Relaxed surfaces of HgGa4P4Se (R3m)

Miller indices refer to the conventional cell with roughly a = 3.9 Å, c = 49.7 Å. A slab's termination, or an adsorbate's site, needn't be the most stable one. Unless it was free, the lattice is the bulk crystal's, which may come from another functional.

A (11-20) slab (24 Ga, 6 Hg, 24 P and 6 Se atoms), relaxed in r2SCAN:
60
Lattice="6.7612 0 0 2.2537 16.424 0 0 0 23.899" pbc="T T F"
Se 4.535 14.871 6.459
P 6.777 2.566 6.884
P 6.818 11.844 6.916
P 4.521 5.606 6.968
P 2.288 8.731 6.966
Hg 0.338 0.161 7.125
Ga 4.767 12.743 7.491
Ga 4.707 3.369 7.557
Ga 2.48 6.507 7.594
Ga 7.003 9.627 7.578
Hg 5.597 16.281 8.561
Se 7.911 14.996 8.827
Ga 7.814 12.581 8.939
P 3.25 2.295 9.021
Ga 1.008 3.117 8.959
Ga 5.545 6.276 8.999
Ga 3.314 9.447 8.984
P 1.027 5.493 9.095
P 5.549 8.646 9.096
P 3.312 11.831 9.066
Se 4.511 14.998 10.81
P 6.664 2.345 10.944
P 6.721 11.84 10.946
Ga 4.402 3.077 11.003
P 4.418 5.477 10.955
Ga 2.177 6.279 11.032
P 2.2 8.668 10.965
Ga 6.714 9.458 11.022
Ga 4.464 12.598 11.021
Hg 8.895 16.312 10.996
Ga 1.021 3.077 12.896
P 1.037 5.477 12.944
Ga 5.558 6.279 12.867
P 5.58 8.668 12.934
Ga 3.333 9.458 12.877
Ga 7.845 12.598 12.878
Hg 5.515 16.312 12.903
P 3.283 2.345 12.955
P 3.34 11.84 12.953
Se 7.892 14.998 13.089
P 4.408 5.493 14.804
P 2.168 8.646 14.803
P 6.692 11.831 14.833
P 6.631 2.295 14.878
Ga 4.388 3.117 14.94
Ga 2.164 6.276 14.9
Ga 6.695 9.447 14.915
Ga 4.433 12.581 14.96
Se 4.531 14.996 15.072
Hg 8.978 16.281 15.338
Ga 1.327 3.369 16.342
Ga 5.86 6.507 16.305
Ga 3.622 9.627 16.321
Ga 8.148 12.743 16.408
Hg 3.718 0.161 16.773
P 1.14 5.606 16.931
P 5.669 8.731 16.933
P 3.396 2.566 17.015
P 3.437 11.844 16.983
Se 7.916 14.871 17.44

A (0 1 -1 20) slab (24 Ga, 6 Hg, 24 P and 6 Se atoms), relaxed in r2SCAN with the first 20 atoms held:
60
Lattice="3.9036 0 0 0 27.887 0 0 0 24.5974" pbc="T T F"
Ga 1.952 8.885 11.098
Se 0 13.034 11.052
Ga 1.952 3.405 11.232
P 0 7.531 11.154
P 0 2.042 11.275
P 0 24.443 11.4
Ga 1.952 25.805 11.356
P 0 18.96 11.53
Ga 1.952 20.316 11.477
Hg 1.952 14.795 11.554
Se 1.952 10.302 13.043
P 1.952 4.799 13.145
Ga 0 6.153 13.089
Ga 0 0.673 13.223
Ga 0 23.073 13.347
P 1.952 27.197 13.266
P 1.952 21.711 13.391
Hg 0 12.063 13.545
P 1.952 16.228 13.521
Ga 0 17.584 13.468
Se 0 18.75 6.733
P 0 7.317 7.143
P 0 12.952 7.12
P 0 1.844 7.267
P 0 24.232 7.395
Ga 1.952 8.456 7.709
Hg 1.952 20.205 7.674
Ga 1.952 2.968 7.831
Ga 1.952 14.064 7.783
Ga 1.952 25.356 7.946
Ga 0 11.624 9.042
Se 1.952 15.99 9.106
Ga 0 6.133 9.197
P 1.952 10.267 9.175
Hg 0 17.96 9.238
Ga 0 0.637 9.321
P 1.952 4.783 9.3
P 1.952 27.179 9.411
Ga 0 23.048 9.469
P 1.952 21.727 9.575
P 0 2.064 15.097
Ga 1.952 3.367 15.099
Se 0 7.572 15.087
P 0 24.53 15.244
Ga 1.952 25.877 15.269
P 0 19.05 15.355
Ga 1.952 20.411 15.392
P 0 13.568 15.482
Ga 1.952 14.928 15.512
Hg 1.952 9.456 15.619
Ga 0 0.353 16.685
Hg 0 5.714 16.772
Ga 0 22.789 16.788
Ga 0 17.309 16.894
Ga 0 11.824 17.01
P 1.952 27.147 17.295
Se 1.952 4.155 17.439
P 1.952 21.683 17.405
P 1.952 16.196 17.52
P 1.952 10.732 17.712

A (11-23) slab (48 Ga, 12 Hg, 48 P and 12 Se atoms), relaxed in r2SCAN with the first 44 atoms held:
120
Lattice="13.5224 0 0 -1.1269 16.5396 0 0 0 25.7689" pbc="T T F"
Se 1.127 14.65 10.776
Se 7.888 14.65 10.776
Hg 5.634 16.083 10.946
Hg 12.396 16.083 10.946
P 0 1.96 11.234
P 6.761 1.96 11.234
Ga 4.507 2.71 11.323
Ga 11.269 2.71 11.323
P 4.507 5.062 11.602
P 11.269 5.062 11.602
Ga 2.254 5.823 11.693
Ga 9.015 5.823 11.693
P 2.254 8.171 11.972
P 9.015 8.171 11.972
Ga 0 8.933 12.062
Ga 6.761 8.933 12.062
P 0 11.284 12.341
P 6.761 11.284 12.341
Ga 4.507 12.03 12.43
Ga 11.269 12.03 12.43
Se 4.507 14.42 12.714
Se 11.269 14.42 12.714
Hg 2.254 15.853 12.884
Hg 9.015 15.853 12.884
P 3.381 1.73 13.172
P 10.142 1.73 13.172
Ga 1.127 2.48 13.261
Ga 7.888 2.48 13.261
P 1.127 4.832 13.54
P 7.888 4.832 13.54
Ga 5.634 5.593 13.631
Ga 12.396 5.593 13.631
P 5.634 7.941 13.91
P 12.396 7.941 13.91
Ga 3.381 8.703 14
Ga 10.142 8.703 14
P 3.381 11.053 14.28
P 10.142 11.053 14.28
Ga 1.127 11.799 14.368
Ga 7.888 11.799 14.368
Se 1.127 14.19 14.652
Se 7.888 14.19 14.652
Hg 5.634 15.622 14.823
Hg 12.396 15.622 14.823
P 6.738 2.121 7.32
P 0.095 2.471 7.261
Hg 13.156 0.15 7.635
P 4.618 5.606 7.62
P 11.362 5.61 7.625
Se 10.778 14.473 7.78
Ga 4.948 3.313 7.898
Ga 11.568 3.337 7.951
P 2.364 8.709 7.987
P 9.124 8.688 7.988
Ga 2.585 6.421 8.33
Ga 9.296 6.399 8.341
P 0.182 11.825 8.326
P 6.894 11.785 8.318
Se 4.748 14.844 8.309
Ga 0.323 9.522 8.687
Ga 7.072 9.503 8.683
Ga 11.606 12.509 8.923
Ga 4.824 12.598 8.968
Hg 2.826 16.329 9.09
Ga 7.755 2.835 9.208
Hg 9.162 16.239 9.161
P 10.097 2.138 9.298
P 3.374 2.16 9.285
Ga 1.131 2.895 9.358
P 1.105 5.247 9.69
P 7.87 5.199 9.706
Ga 5.634 6.02 9.713
Ga 12.385 6.035 9.723
P 5.611 8.36 10.068
P 12.37 8.379 10.06
Ga 3.372 9.16 10.093
Ga 10.122 9.151 10.089
P 3.366 11.519 10.42
P 10.126 11.523 10.417
Ga 7.842 12.228 10.431
Ga 1.105 12.255 10.478
P -0.071 1.491 15.086
P 6.705 1.504 15.096
Ga 11.165 2.14 15.281
Ga 4.443 2.219 15.265
P 11.216 4.539 15.437
P 4.464 4.584 15.437
Ga 2.228 5.354 15.605
Ga 8.989 5.355 15.598
P 2.215 7.705 15.806
P 8.98 7.712 15.806
Ga -0.024 8.495 15.976
Ga 6.745 8.517 15.97
P 0.004 10.872 16.228
P 6.746 10.882 16.205
Ga 11.23 11.589 16.327
Ga 4.487 11.706 16.333
Se 10.981 14.041 16.611
Ga 1.4 2.304 16.696
Ga 8.142 2.333 16.732
Hg 2.569 15.548 16.671
Se 4.647 14.037 16.919
Ga 5.929 5.417 17.028
Ga 12.668 5.402 17.028
P 10.132 1.312 17.246
P 3.429 1.37 17.226
Ga 3.729 8.486 17.384
Ga 10.451 8.524 17.407
Hg 8.374 15.483 17.413
P 1.193 4.449 17.535
P 7.965 4.477 17.548
Ga 8.236 11.684 17.848
P 5.756 7.538 17.896
P 12.486 7.54 17.895
Ga 1.518 11.403 17.965
P 3.621 10.594 18.269
P 10.278 10.658 18.274
Hg -0.766 13.821 18.289
Se 7.795 13.601 19.051
Se 1.207 13.127 19.521
